Relaxed surfaces of GdV2O4 (Pnma)

Miller indices refer to the conventional cell with roughly a = 9.2 Å, b = 3.1 Å, c = 10.6 Å. A slab's termination, or an adsorbate's site, needn't be the most stable one. Unless it was free, the lattice is the bulk crystal's, which may come from another functional.

A (101) slab (16 Gd, 64 O and 32 V atoms), relaxed in r2SCAN+rVV10:
112
Lattice="6.1532 0 0 2.9716 14.1061 0 0 0 31.8241" pbc="T T F"
O 2.294 3.851 8.988
O 5.37 3.851 8.988
O 2.325 0.49 9.411
O 5.398 0.49 9.411
V 3.834 5.232 9.436
V 6.91 5.231 9.437
Gd 0.747 2.292 9.768
Gd 3.823 2.293 9.769
O 2.29 6.573 9.977
O 5.368 6.573 9.977
V 3.77 13.344 10.035
V 6.847 13.344 10.035
O 5.323 11.93 10.553
O 8.399 11.93 10.553
V 3.804 10.578 11.027
V 6.88 10.58 11.027
O 3.816 4.734 11.253
O 6.893 4.734 11.254
O 2.272 2.395 11.544
O 5.349 2.395 11.544
O 2.273 9.156 11.502
O 5.351 9.156 11.501
Gd 3.819 7.267 11.563
Gd 6.895 7.268 11.565
O 3.771 14.031 11.897
O 6.848 14.03 11.896
V 2.344 4.268 12.396
V 5.42 4.268 12.396
V 0.765 1.705 12.765
V 3.841 1.706 12.766
O 3.743 11.037 12.971
O 6.82 11.037 12.97
O 2.294 6.159 13.146
O 5.371 6.16 13.146
Gd 5.307 12.839 13.063
Gd 8.384 12.839 13.063
V 2.213 9.688 13.531
V 5.289 9.688 13.532
O 0.833 3.528 13.642
O 3.909 3.528 13.642
O 2.371 1.219 13.943
O 5.447 1.22 13.943
O 3.83 8.414 13.919
O 6.907 8.414 13.919
V 3.83 6.513 14.569
V 6.907 6.512 14.57
O 3.782 13.226 14.771
O 6.858 13.226 14.771
Gd 2.358 3.229 15.402
Gd 5.435 3.229 15.402
O 2.242 10.419 15.473
O 5.318 10.419 15.474
V 2.357 0.273 15.669
V 5.433 0.273 15.669
O 3.87 4.901 15.943
O 6.946 4.901 15.943
O 2.284 7.13 15.881
O 5.36 7.129 15.881
V 3.797 11.758 16.155
V 6.873 11.757 16.155
O 3.912 1.611 16.35
O 0.835 1.611 16.351
Gd 3.795 8.801 16.422
Gd 6.872 8.801 16.422
O 5.343 12.911 17.053
O 8.419 12.91 17.053
V 2.323 5.518 17.254
V 5.4 5.518 17.255
O 2.323 3.616 17.905
O 5.4 3.617 17.905
O 3.783 10.811 17.881
O 6.859 10.811 17.881
O 2.243 8.503 18.183
O 5.321 8.503 18.182
V 0.864 2.342 18.293
V 3.941 2.343 18.293
O 3.859 5.871 18.678
O 6.936 5.872 18.678
Gd 3.818 13.298 18.761
Gd 6.894 13.298 18.761
O 2.41 0.993 18.854
O 5.487 0.993 18.853
V 2.312 10.325 19.059
V 5.389 10.325 19.058
V 3.81 7.763 19.428
V 6.886 7.762 19.428
O 5.354 12.106 19.928
O 8.431 12.106 19.927
O 0.804 2.875 20.323
O 3.879 2.875 20.323
Gd 2.335 4.763 20.259
Gd 5.411 4.764 20.261
O 3.88 9.636 20.28
O 6.957 9.635 20.28
O 2.337 7.297 20.57
O 5.414 7.296 20.571
V 2.35 1.45 20.797
V 5.426 1.452 20.797
O 0.83 0.101 21.271
O 3.907 0.101 21.271
O 3.862 5.457 21.847
O 6.94 5.457 21.847
V 5.355 12.793 21.79
V 8.432 12.792 21.789
Gd 2.33 9.738 22.056
Gd 5.406 9.737 22.055
V 2.32 6.8 22.387
V 5.396 6.799 22.388
O 3.831 11.541 22.413
O 6.905 11.541 22.413
O 3.86 8.179 22.836
O 6.936 8.179 22.836

A (001) slab (8 Gd, 32 O and 16 V atoms), relaxed in r2SCAN+rVV10:
56
Lattice="6.1532 0 0 0 9.2115 0 0 0 25.3089" pbc="T T F"
O 2.186 0.116 7.827
O 5.262 0.116 7.827
O 0.705 6.625 8.526
O 3.782 6.625 8.526
Gd 2.223 2.174 8.586
Gd 5.3 2.174 8.586
V 2.223 5.366 8.736
V 5.3 5.366 8.736
V 0.727 8.497 8.808
V 3.803 8.497 8.808
O 0.686 3.805 8.899
O 3.762 3.805 8.899
O 0.673 1.142 9.9
O 3.749 1.142 9.9
O 2.289 8.123 10.316
O 5.366 8.123 10.316
O 2.273 5.27 10.745
O 5.35 5.27 10.745
V 0.736 3.896 11.134
V 3.813 3.896 11.134
V 2.225 0.685 11.239
V 5.301 0.685 11.239
Gd 0.746 6.882 11.535
Gd 3.823 6.882 11.535
O 2.27 2.57 11.924
O 5.347 2.57 11.924
O 0.767 0.114 12.369
O 3.843 0.114 12.369
O 0.719 4.72 12.94
O 3.796 4.72 12.94
O 2.292 7.176 13.385
O 5.369 7.176 13.385
Gd 0.739 2.276 13.774
Gd 3.816 2.276 13.774
V 2.338 5.29 14.07
V 5.414 5.29 14.07
V 0.75 8.502 14.175
V 3.826 8.502 14.175
O 2.289 0.664 14.564
O 5.366 0.664 14.564
O 2.273 3.518 14.993
O 5.35 3.518 14.993
O 0.813 5.748 15.409
O 3.89 5.748 15.409
O 0.8 8.411 16.41
O 3.877 8.411 16.41
V 0.759 3.892 16.501
V 3.836 3.892 16.501
V 2.339 0.76 16.573
V 5.416 0.76 16.573
Gd 2.339 6.78 16.723
Gd 5.416 6.78 16.723
O 0.781 2.02 16.783
O 3.857 2.02 16.783
O 2.377 4.722 17.482
O 5.453 4.722 17.482

A (100) slab (16 Gd, 64 O and 32 V atoms, net moment 2.4 μB), relaxed in r2SCAN+rVV10:
112
Lattice="6.1532 0 0 2.9716 10.6832 0 0 0 33.8812" pbc="T T F"
Gd 3.07 6.076 7.633
Gd 1.487 2.021 8.095
O 2.928 3.971 8.144
O 6.16 3.738 8.254
O 3.007 0.451 8.808
O 6.213 0.455 8.827
O 4.561 6.175 9.14
O 7.7 6.368 9.102
V 4.709 4.142 9.382
V 7.618 9.934 9.398
V 4.555 9.832 9.467
V 1.453 4.42 9.568
O 3.081 8.623 9.848
O 6.137 8.656 9.898
O 1.534 2.488 10.275
O 4.574 2.512 10.39
V 6.157 6.727 10.384
V 3.053 6.74 10.549
V 3.113 1.225 10.76
V 6.127 1.228 10.771
O 3.065 4.706 10.858
O 6.121 4.713 10.869
O 4.546 10.577 11.244
O 7.638 10.553 11.244
O 4.614 7.308 11.907
O 7.676 7.302 11.917
Gd 3.037 9.12 12.306
Gd 6.113 9.098 12.292
Gd 1.556 3.806 12.408
Gd 4.617 3.825 12.384
O 3.103 1.989 12.723
O 6.184 1.999 12.714
O 3.092 5.186 13.524
O 6.181 5.183 13.521
O 4.565 9.987 13.846
O 7.638 9.991 13.844
V 4.615 6.574 13.863
V 7.687 6.576 13.863
V 1.56 1.349 14.047
V 4.635 1.354 14.045
O 3.005 7.781 14.411
O 6.084 7.784 14.412
O 1.57 3.185 14.861
O 4.645 3.186 14.861
V 3.016 9.622 15.226
V 6.095 9.618 15.223
O 3.09 0.971 15.447
O 6.163 0.977 15.445
V 3.039 4.394 15.4
V 6.114 4.391 15.397
O 4.553 5.794 15.765
O 7.628 5.795 15.761
O 4.547 8.99 16.567
O 7.62 8.989 16.565
Gd 3.02 7.166 16.888
Gd 6.097 7.163 16.891
Gd 1.534 1.822 16.991
Gd 4.611 1.824 16.993
O 3.058 3.647 17.316
O 6.137 3.649 17.315
O 3.065 0.453 18.12
O 6.144 0.453 18.117
O 4.573 6.318 18.436
O 7.652 6.313 18.434
V 4.523 9.733 18.484
V 7.602 9.735 18.481
V 1.532 4.277 18.659
V 4.607 4.28 18.656
O 3.054 8.527 19.02
O 6.132 8.526 19.02
O 1.522 2.442 19.469
O 4.596 2.439 19.471
V 3.044 6.696 19.836
V 6.123 6.691 19.834
V 3.125 1.235 20.018
V 6.205 1.232 20.019
O 3.076 4.65 20.037
O 6.156 4.645 20.035
O 4.591 10.525 20.36
O 7.654 10.527 20.357
O 4.593 7.341 21.168
O 7.666 7.331 21.158
Gd 6.119 9.147 21.473
Gd 3.026 9.166 21.497
Gd 1.55 3.756 21.589
Gd 4.628 3.778 21.576
O 3.114 1.961 21.964
O 6.205 1.966 21.975
O 3.076 5.211 22.637
O 6.137 5.235 22.637
O 7.627 10.048 23.024
O 4.53 10.055 23.012
V 4.536 6.569 23.11
V 7.675 6.567 23.121
V 4.644 1.399 23.332
V 1.595 1.386 23.497
O 2.984 7.854 23.492
O 6.096 7.83 23.606
O 1.575 3.314 23.983
O 4.672 3.282 24.033
V 6.015 9.762 24.314
V 6.146 4.491 24.414
V 3.056 4.592 24.483
V 3.118 9.484 24.5
O 6.151 0.833 24.741
O 3.138 1.027 24.779
O 4.623 5.797 25.054
O 7.57 5.793 25.074
O 4.569 9.08 25.627
O 7.49 9.313 25.737
Gd 6.05 7.363 25.786
Gd 4.66 0.734 26.248

A (211) slab (24 Gd, 96 O and 48 V atoms, net moment 1.4 μB), relaxed in r2SCAN+rVV10:
168
Lattice="11.0776 0 0 1.6506 10.9652 0 0 0 30.5248" pbc="T T F"
Gd 4.588 0.069 7.887
O 6.716 0.475 7.864
Gd 5.856 4.376 7.98
O 7.376 5.891 8.019
V 2.204 5.145 8.091
O 6.229 8.837 8.369
O 9.166 8.552 8.511
O 4.512 2.392 8.667
O 3.955 5.439 8.658
V 7.547 7.629 8.655
O 4.12 10.916 8.68
V 9.596 10.391 8.818
O 7.418 3.07 8.93
O 1.757 3.53 8.942
O 1.052 6.286 9.081
O 3.07 8.448 9.17
V 2.221 1.739 9.322
O 9.913 4.358 9.291
V 2.248 10.1 9.28
O 0.36 1.153 9.481
V 6.234 1.605 9.581
O 11.448 9.713 9.625
V 8.07 4.805 9.771
Gd 9.532 2.224 9.885
Gd 10.606 7.579 9.987
O 4.964 0.039 10.155
V 11.555 4.636 10.237
V 2.73 6.873 10.232
O 6.042 4.922 10.266
O 8.273 6.735 10.329
Gd 4.975 9.346 10.336
O 7.773 0.666 10.401
Gd 3.982 3.92 10.452
V 6.261 6.743 10.991
O 2.82 1.944 11.148
V 8.199 9.997 11.112
O 2.75 10.185 11.19
O 2.173 5.128 11.332
O 5.722 2.415 11.378
V 0.818 1.216 11.54
O 11.27 3.146 11.472
O 4.343 7.299 11.475
O 1.419 7.821 11.533
O 8.365 3.648 11.55
O 10.498 5.825 11.595
O 6.924 8.56 11.721
V 11.803 9.777 11.65
O 9.922 0.798 11.917
O 9.835 9.001 11.936
V 4.463 0.952 11.999
V 6.384 4.119 12.218
Gd 7.843 1.572 12.531
Gd 8.769 7.035 12.588
O 4.957 10.346 12.639
V 9.989 4.147 12.745
O 6.062 0.043 12.835
O 4.38 4.346 12.752
O 6.626 6.077 12.845
V 1.016 6.263 12.772
Gd 2.261 3.429 12.962
Gd 3.24 8.852 12.985
V 4.605 6.276 13.376
V 6.518 9.423 13.542
O 1.166 1.383 13.612
O 12.147 9.59 13.66
O 4.033 1.808 13.844
O 11.586 4.603 13.925
V 10.25 0.633 13.965
O 9.605 2.572 13.971
O 6.672 3.059 14.043
O 2.641 6.763 13.991
O 8.808 5.217 14.136
O 10.781 7.24 14.072
V 10.12 9.153 14.069
O 5.263 8.003 14.21
O 8.244 0.196 14.398
V 2.769 0.425 14.46
O 8.14 8.444 14.458
V 4.699 3.524 14.679
Gd 6.093 0.95 15.017
Gd 7.049 6.43 15.096
V 8.276 3.518 15.241
O 2.7 3.761 15.24
O 3.291 9.789 15.168
O 4.902 5.475 15.285
V 10.403 5.717 15.284
Gd 0.553 2.806 15.429
O 5.961 10.412 15.357
Gd 1.509 8.286 15.508
V 2.902 5.712 15.846
O 10.539 0.792 16.067
V 4.832 8.811 16.065
O 10.435 9.04 16.126
O 2.338 1.233 16.315
O 9.871 4.019 16.389
V 8.559 0.083 16.456
O 7.898 1.996 16.453
O 4.961 2.473 16.534
O 0.929 6.176 16.482
O 7.093 4.633 16.6
O 9.074 6.663 16.554
V 8.429 8.602 16.56
O 3.569 7.428 16.681
O 6.435 7.853 16.913
O 8.182 10.611 16.865
V 2.734 10.778 16.983
V 2.997 2.96 17.149
Gd 4.361 0.384 17.539
Gd 5.341 5.807 17.563
O 0.975 3.159 17.68
O 1.539 9.193 17.69
V 6.585 2.972 17.753
O 3.222 4.889 17.772
V 8.69 5.089 17.78
Gd 9.91 2.2 17.937
O 4.295 9.855 17.886
Gd 10.836 7.664 17.994
V 1.218 5.117 18.307
V 3.139 8.284 18.526
O 8.844 0.235 18.589
O 8.757 8.437 18.608
O 0.678 0.676 18.804
O 8.181 3.41 18.93
V 8.527 10.424 18.875
O 6.183 1.414 18.992
O 3.259 1.936 19.05
O 10.314 5.588 18.975
V 6.783 8.02 18.985
O 7.409 6.09 19.053
O 1.879 6.82 19.147
O 5.428 4.107 19.192
O 6.502 10.016 19.335
O 4.782 7.292 19.376
V 12.13 10.204 19.413
V 1.34 2.493 19.534
Gd 3.619 5.316 20.072
O 10.906 8.57 20.124
O 10.406 2.501 20.196
Gd 4.277 10.855 20.189
V 4.871 2.362 20.292
O 1.559 4.314 20.258
V 7.124 4.6 20.288
O 2.637 9.197 20.37
Gd 8.073 1.657 20.538
Gd 9.147 7.012 20.639
V 10.609 4.43 20.754
V 1.367 7.631 20.944
O 8.881 10.488 20.9
O 7.242 8.083 21.044
O 8.766 4.878 21.234
V 5.381 7.496 21.203
V 7.004 10.101 21.245
O 4.531 0.788 21.354
O 6.549 2.95 21.444
O 5.844 5.706 21.583
O 11.261 6.166 21.595
V 10.734 9.81 21.707
O 5.132 9.285 21.844
V 11.132 1.607 21.87
O 3.646 3.797 21.867
O 3.089 6.844 21.858
O 9.513 0.684 22.014
O 1.372 0.398 22.155
V 5.398 4.091 22.434
O 11.303 3.345 22.506
Gd 1.746 4.859 22.544
Gd 3.014 9.166 22.638
O 11.963 8.76 22.661

A (213) slab (24 Gd, 96 O and 48 V atoms), relaxed in r2SCAN+rVV10:
168
Lattice="11.0776 0 0 5.0685 13.1035 0 0 0 27.7378" pbc="T T F"
O 6.017 11.089 7.881
O 8.091 6.531 8.131
Gd 9.343 8.394 8.139
V 13.209 9.39 8.218
Gd 6.946 1.732 8.274
O 3.916 4.911 8.3
V 5.659 5.626 8.292
O 8.381 3.508 8.428
O 10.878 6.717 8.352
O 11.268 9.565 8.419
V 9.543 5.181 8.529
V 5.797 9.344 8.505
O 11.195 12.804 8.556
O 2.982 0.009 8.651
O 11.165 4.039 8.836
O 5.415 7.447 8.784
O 8.867 0.767 8.853
V 10.016 2.405 9.039
Gd 12.96 5.52 8.971
O 13.437 11.06 9.024
O 4.457 2.332 9.128
O 13.459 7.747 9.144
V 7.748 11.397 9.081
Gd 15.543 12.225 9.063
V 2.443 1.674 9.333
O 7.462 9.276 9.39
O 0.486 1.137 9.525
V 11.425 11.203 9.557
V 11.533 7.982 9.885
O 4.473 9.749 9.868
V 4.256 4.016 10.076
O 6.274 4.911 10.071
Gd 7.432 7.063 10.239
Gd 4.915 0.492 10.283
O 2.282 3.493 10.312
V 4.036 7.741 10.328
O 9.536 8.009 10.392
O 9.417 11.272 10.368
O 6.751 1.975 10.494
V 7.884 3.703 10.491
O 9.156 5.232 10.487
O 6.488 11.666 10.635
O 3.655 5.828 10.83
V 8.341 0.746 10.966
O 9.452 2.522 10.971
O 11.834 6.28 11.072
O 11.726 9.612 11.099
V 6.134 9.761 11.146
O 12.101 12.269 11.071
O 2.763 0.925 11.186
Gd 11.274 4.019 11.197
Gd 13.873 10.537 11.26
V 0.783 0.34 11.411
O 14.991 12.591 11.39
O 5.627 7.768 11.588
V 9.727 9.588 11.691
V 9.844 6.513 11.89
O 13.925 8.262 12.011
O 4.57 3.453 12.095
V 2.602 2.653 12.245
Gd 5.699 5.552 12.31
V 13.414 6.271 12.377
Gd 8.323 12.079 12.369
O 11.662 2.063 12.458
O 7.457 3.771 12.523
O 7.834 6.508 12.501
O 7.755 9.77 12.47
O 5.03 0.486 12.639
V 6.202 2.219 12.564
O 4.822 10.159 12.697
O 1.956 4.415 12.933
O 7.758 0.976 13.009
O 10.379 10.835 13.142
V 11.655 12.358 13.068
O 10.102 4.833 13.19
O 10.019 8.102 13.174
O 6.177 12.52 13.235
Gd 9.523 2.519 13.291
V 4.45 8.293 13.261
Gd 12.146 9.021 13.327
V 15.248 11.942 13.433
O 13.251 11.131 13.507
O 3.93 6.317 13.659
V 8.018 8.081 13.781
V 8.128 5.023 13.956
O 12.216 6.787 14.078
O 2.895 1.973 14.23
V 0.898 1.162 14.304
Gd 4.001 4.083 14.41
Gd 6.624 10.585 14.446
O 9.969 0.584 14.502
V 11.696 4.812 14.476
O 6.044 8.271 14.547
O 5.767 2.269 14.595
O 6.127 5.002 14.563
V 4.491 0.746 14.669
O 8.388 12.128 14.728
O 14.19 8.689 14.805
O 11.324 2.945 15.04
O 11.116 12.619 15.098
O 8.312 6.596 15.237
O 8.689 9.333 15.214
V 9.944 10.885 15.173
O 8.392 3.334 15.267
O 4.485 11.041 15.279
Gd 7.823 1.025 15.367
V 2.732 6.833 15.36
Gd 10.447 7.552 15.427
V 13.544 10.451 15.492
O 11.576 9.651 15.642
O 2.221 4.842 15.726
V 6.302 6.591 15.847
V 6.419 3.516 16.046
O 10.519 5.336 16.149
O 1.155 0.513 16.347
V 15.363 12.764 16.326
Gd 2.273 2.568 16.477
Gd 4.872 9.085 16.541
V 10.012 3.343 16.591
O 4.42 3.492 16.638
O 13.383 12.18 16.551
O 4.045 0.835 16.665
O 4.312 6.824 16.665
O 6.694 10.583 16.766
V 7.805 12.358 16.771
O 12.491 7.276 16.907
O 9.658 1.438 17.102
O 6.99 7.872 17.25
V 8.262 9.401 17.246
O 9.395 11.13 17.243
O 6.61 5.095 17.346
O 6.729 1.832 17.369
V 12.109 5.363 17.409
O 13.864 9.612 17.425
Gd 8.714 6.041 17.498
Gd 11.231 12.613 17.453
O 9.872 8.193 17.666
V 11.89 9.088 17.661
O 11.672 3.355 17.869
V 4.613 5.122 17.853
V 4.721 1.901 18.179
O 15.66 11.967 18.212
O 8.684 3.828 18.347
V 13.703 11.43 18.404
O 2.687 5.357 18.594
O 11.689 10.772 18.609
Gd 0.603 0.879 18.674
V 8.399 1.706 18.656
O 2.709 2.044 18.713
V 6.13 10.699 18.698
Gd 3.186 7.584 18.766
O 4.982 9.065 18.901
O 7.279 12.337 18.884
O 10.731 5.657 18.953
O 13.164 13.095 19.086
O 4.951 0.3 19.181
V 10.349 3.761 19.233
V 6.603 7.923 19.209
O 4.878 3.539 19.319
O 7.765 9.596 19.31
O 5.268 6.387 19.386
V 10.487 7.478 19.446
O 12.23 8.193 19.437
V 2.937 3.714 19.52
Gd 9.2 11.372 19.462
Gd 6.803 4.71 19.598
O 8.055 6.573 19.606
O 10.129 2.015 19.856

A (001) slab (8 Gd, 32 O and 16 V atoms), relaxed in r2SCAN+rVV10:
56
Lattice="6.1532 0 0 0 9.2115 0 0 0 25.4686" pbc="T T F"
O 2.267 8.234 7.819
O 5.343 8.234 7.819
O 2.29 5.286 8.205
O 5.367 5.286 8.205
V 2.228 0.612 8.629
V 5.305 0.613 8.629
V 0.775 3.973 8.659
V 3.851 3.973 8.659
Gd 0.734 6.875 8.858
Gd 3.811 6.875 8.857
O 2.297 2.597 9.232
O 5.374 2.597 9.232
O 0.734 0.292 9.715
O 3.811 0.292 9.715
O 0.712 4.751 10.456
O 3.788 4.751 10.456
O 2.279 7.218 10.801
O 5.355 7.218 10.801
Gd 0.736 2.336 11.109
Gd 3.812 2.336 11.109
V 0.738 8.563 11.508
V 3.814 8.563 11.508
V 2.325 5.356 11.592
V 5.402 5.356 11.592
O 2.281 0.785 11.904
O 5.358 0.785 11.904
O 2.263 3.484 12.476
O 5.339 3.484 12.476
O 0.814 5.727 12.993
O 3.891 5.727 12.993
O 0.796 8.426 13.564
O 3.872 8.426 13.564
V 0.752 3.855 13.876
V 3.828 3.855 13.876
V 2.339 0.649 13.96
V 5.416 0.648 13.96
Gd 2.341 6.875 14.359
Gd 5.418 6.875 14.359
O 0.798 1.993 14.668
O 3.875 1.994 14.668
O 2.365 4.46 15.013
O 5.442 4.46 15.013
O 2.343 8.919 15.754
O 5.419 8.919 15.754
O 0.78 6.615 16.237
O 3.856 6.615 16.237
Gd 2.343 2.336 16.611
Gd 5.419 2.336 16.611
V 2.302 5.238 16.81
V 5.379 5.238 16.81
V 0.848 8.599 16.839
V 3.925 8.599 16.839
O 0.786 3.926 17.263
O 3.863 3.926 17.263
O 0.81 0.977 17.649
O 3.887 0.977 17.649

A (013) slab (24 Gd, 96 O and 48 V atoms, net moment 4 μB), relaxed in r2SCAN+rVV10 with the first 62 atoms held:
168
Lattice="9.2115 0 0 0 14.0497 0 0 0 29.1034" pbc="T T F"
V 4.007 6.439 12.056
V 0.598 13.463 12.056
O 6.552 2.133 12.389
Gd 6.948 6.775 12.369
O 7.265 9.158 12.389
Gd 6.87 13.8 12.369
O 8.077 4.724 12.652
O 5.741 11.749 12.652
O 4.405 0.213 12.783
O 0.201 7.238 12.783
V 8.464 2.68 12.899
V 5.353 9.705 12.899
O 3.81 2.908 13.035
O 5.402 5.147 12.984
O 0.796 9.933 13.035
O 8.415 12.172 12.984
V 0.748 5.375 13.121
V 3.858 12.4 13.121
O 9.01 0.817 13.236
O 4.807 7.842 13.236
O 1.135 3.331 13.367
O 3.471 10.356 13.367
O 2.66 5.922 13.63
O 1.946 12.947 13.63
Gd 2.264 1.28 13.65
Gd 2.342 8.305 13.65
V 5.204 1.617 13.963
V 8.613 8.641 13.963
V 4.007 4.44 14.395
V 0.598 11.465 14.395
O 6.552 0.135 14.729
Gd 6.948 4.777 14.708
O 7.265 7.159 14.729
Gd 6.87 11.802 14.708
O 8.077 2.726 14.992
O 5.741 9.75 14.992
O 0.201 5.24 15.122
O 4.405 12.264 15.122
V 8.464 0.682 15.238
V 5.353 7.707 15.238
O 5.402 3.149 15.323
O 8.415 10.174 15.323
O 3.81 0.91 15.375
O 0.796 7.934 15.375
V 0.748 3.377 15.46
V 3.858 10.402 15.46
O 4.807 5.844 15.576
O 9.01 12.869 15.576
O 1.135 1.333 15.706
O 3.471 8.358 15.706
O 2.66 3.924 15.969
Gd 2.342 6.306 15.99
O 1.946 10.949 15.969
Gd 2.264 13.331 15.99
V 8.613 6.643 16.303
V 5.204 13.668 16.303
V 4.007 2.442 16.735
V 0.598 9.467 16.735
Gd 6.948 2.779 17.048
Gd 6.87 9.804 17.048
O 7.265 5.161 17.068
O 6.552 12.186 17.068
Gd 7.033 3.804 7.814
Gd 6.784 10.829 7.814
O 5.76 1.726 8.045
O 8.058 8.751 8.045
O 4.425 4.136 8.145
O 6.553 6.102 8.094
O 0.18 11.161 8.145
O 7.264 13.127 8.094
O 8.966 4.93 8.436
V 8.292 6.77 8.358
O 4.851 11.955 8.436
V 5.526 13.794 8.358
O 8.416 2.206 8.48
O 5.401 9.231 8.48
V 3.905 2.346 8.576
V 0.701 9.371 8.576
O 3.619 0.32 8.691
O 3.688 6.827 8.676
O 0.987 7.345 8.691
O 0.918 13.852 8.676
Gd 2.086 5.299 8.766
Gd 2.52 12.324 8.766
O 2.06 2.864 9.032
O 2.546 9.889 9.032
V 5.119 5.595 9.261
V 8.698 12.62 9.261
V 0.576 1.425 9.539
V 4.029 8.45 9.539
Gd 6.916 1.729 10.057
O 6.59 4.11 10.058
Gd 6.901 8.754 10.057
O 7.227 11.135 10.058
O 8.102 6.694 10.354
O 5.715 13.718 10.354
O 4.435 2.175 10.494
V 8.492 4.656 10.533
O 0.17 9.2 10.494
V 5.326 11.681 10.533
O 8.427 0.093 10.635
O 5.39 7.118 10.635
O 3.824 4.914 10.698
O 0.781 11.939 10.698
V 3.83 0.346 10.787
V 0.776 7.371 10.787
O 9.08 2.813 10.928
O 1.146 5.337 10.943
O 4.737 9.838 10.928
O 3.46 12.362 10.943
O 1.944 0.911 11.282
Gd 2.27 3.299 11.283
O 2.662 7.936 11.282
Gd 2.335 10.323 11.283
V 5.213 3.605 11.643
V 8.605 10.63 11.643
O 8.047 0.725 17.374
O 5.77 7.75 17.374
O 0.166 3.268 17.456
O 4.44 10.293 17.456
V 5.367 5.739 17.572
V 8.45 12.764 17.572
O 5.422 1.15 17.686
O 0.8 5.959 17.693
O 8.395 8.175 17.686
O 3.806 12.983 17.693
V 0.701 1.409 17.866
O 4.8 3.89 17.907
V 3.905 8.434 17.866
O 9.017 10.915 17.907
O 3.493 6.391 18.046
O 1.113 13.416 18.046
Gd 2.357 4.318 18.291
Gd 2.249 11.343 18.291
O 2.613 1.993 18.377
O 1.992 9.017 18.377
V 8.595 4.696 18.59
V 5.223 11.72 18.59
V 3.984 0.535 19.049
V 0.622 7.56 19.049
O 7.204 3.184 19.355
O 6.613 10.209 19.355
Gd 6.907 0.659 19.489
Gd 6.91 7.683 19.489
O 5.765 5.764 19.617
O 8.052 12.789 19.617
O 0.126 1.359 19.926
V 5.263 3.781 19.866
O 4.48 8.384 19.926
V 8.554 10.806 19.866
O 0.807 4.004 19.976
O 8.516 6.199 19.988
O 3.799 11.029 19.976
O 5.301 13.224 19.988
V 3.878 6.389 20.057
V 0.728 13.414 20.057
O 4.745 1.982 20.295
O 9.072 9.007 20.295
O 3.444 4.38 20.382
O 1.161 11.405 20.382
O 2.563 0.07 20.677
Gd 2.39 2.303 20.706
O 2.042 7.095 20.677
Gd 2.215 9.328 20.706
V 8.527 3.008 20.86
V 5.29 10.033 20.86
V 0.87 5.66 20.996
V 3.736 12.685 20.996
